Monoclinic NbPtAg3Pd from first principles

This crystal was modelled from NbPtPd4 (Cmmm; itself a constructed crystal) by replacing 75% of the Pd by Ag in an ordered pattern, then rearranging the Ag and Pd atoms into a pattern of space group C2/m.

Structure relaxed by r2SCAN in our DFT code. Also run on that structure: the hybrid HSE06 (our DFT code). Relaxed separately: PBEsol (our DFT code) and the machine-learned potential SevenNet-0.

Computing times, on virtual CPUs of a shared AMD EPYC server
Method | k-points | One run
r2SCAN (our DFT code) | 6×6×5 | 2.5 min on 1 CPU
r2SCAN (VASP) | 6×6×5 | not given
PBEsol (our DFT code) | 6×6×5 | 91 s on 1 CPU
r2SCAN-L (VASP) | 6×6×5 | not given
HSE06 (our DFT code) | 6×6×5 | 2.3 min on 8 CPUs
HSEsol (our DFT code) | 6×6×5 | 2 min on 8 CPUs
SevenNet-0 | n/a | under 1 s on 1 CPU
One run is the wall time to compute the 12-atom cell from scratch, at fixed geometry with those k-points, plus any analysis of its bands, orbitals and charges, which differs between methods.

HSE06 tends to make a metal's bands too wide and its moments too large, so a GGA is often nearer to measurement. The density of states is a broadened average over interpolated bands, and can be 20% or more from the value at the Fermi level itself.

The crystal is monoclinic (C2/m). Its primitive cell in extended XYZ format, in Å:
12
Lattice="-3.9974 -0.015 3.7979 -3.9974 -0.015 -3.7979 1.9672 -6.4931 0" pbc="T T T"
Nb 0 -0.079 0
Nb -3.997 -0.094 0
Ag -5.994 -2.277 -0.023
Ag -1.996 -2.262 0.023
Ag -0.034 -4.404 0.023
Ag -4.031 -4.419 -0.023
Ag -2.037 -4.377 -1.899
Ag -3.99 -2.305 1.899
Pd -2.038 -4.565 1.899
Pd -3.99 -2.116 -1.899
Pt -1.999 -0.087 -1.899
Pt -1.999 -0.087 1.899

Method | Formation energy (eV/atom) | Volume per atom (Å³) | Bulk modulus (GPa) | Density of states within 0.4 eV of E_F (states/eV per atom)
r2SCAN | −0.074 | 16.45 | n/a | 0.64
HSE06 | n/a | n/a | n/a | 0.53
PBEsol | −0.083 | 15.98 | n/a | 0.67
SevenNet-0 | −0.144 | 16.85 | 145 | n/a

It has no band gap in r2SCAN. It has none in HSE06 or HSEsol either.

At 0 K, SevenNet-0 finds no imaginary vibration at the zone centre. In r2SCAN another ordering, of space group Pm, lies 16 meV/atom lower.